Relaxed structures: Ni3Sb with Cu on 6 of 18 Ni sites

The cell and atoms relaxed within their starting symmetry. The learned potential PET-MAD chose the sites of any additives.

The crystal (Cu2Ni4Sb2), relaxed in r2SCAN:
{"group": "Pmmn", "origin": 2, "cell": {"a": 4.276, "b": 5.556, "c": 4.376}, "sites": [["Cu", "2a", 0.25, 0.25, 0.2127], ["Ni", "4e", 0.25, 0.0009, 0.6993], ["Sb", "2b", 0.25, 0.75, 0.2067]]}
